Relaxed point defects in Sc2BeIr5B2 (P4/mbm)

Each is one defect in a periodic cell, named by the atoms that it adds and removes. Nearby atoms may have rearranged, and its site needn't be the most stable one. Unless it was free, the lattice is the bulk crystal's, which may come from another functional.

One interstitial H atom (B8Be4HIr20Sc8), relaxed in r2SCAN with the lattice free:
41
Lattice="0 0 -5.9257 -9.2884 0.0003 14.8142 -0.0003 9.2813 -14.8142" pbc="T T T"
Ir -0.626 7.336 -16.308
Ir -0.625 7.341 -13.345
B -1.175 5.838 -11.875
Sc -3.003 7.639 -11.864
Ir -4.643 9.28 -10.382
B -1.175 5.838 -8.889
Sc -3.003 7.639 -8.9
B -5.843 8.102 -8.89
Ir -2.686 5.274 -7.419
Ir -5.278 6.593 -7.419
Ir -7.346 8.658 -7.419
Ir -4.643 9.279 -7.419
Sc -1.628 2.998 -5.935
B -5.843 8.102 -5.948
Be -4.62 4.677 -5.718
Ir -2.668 5.28 -4.456
Ir -5.284 6.608 -4.456
Ir -7.339 8.655 -4.456
Be -4.62 4.677 -3.195
Sc -1.628 2.998 -2.977
Sc -7.654 6.29 -2.977
Be -9.286 9.275 -2.973
Ir -1.943 0.621 -1.493
Ir -3.978 2.674 -1.493
Ir -6.619 4.011 -1.493
H -4.876 4.163 -1.493
B -3.437 1.163 -0.009
Sc -7.654 6.29 -0.01
Be -9.286 9.275 -0.014
Ir -1.942 0.617 1.469
Ir -3.995 2.675 1.469
Ir -6.606 4 1.469
B -3.437 1.163 2.948
Sc -6.294 1.623 2.946
B -8.119 3.436 2.95
Ir -9.281 4.641 4.432
Sc -6.294 1.623 5.918
B -8.119 3.436 5.915
Ir -8.663 1.941 7.395
Ir -9.283 4.641 7.395
Ir -8.664 1.936 10.358
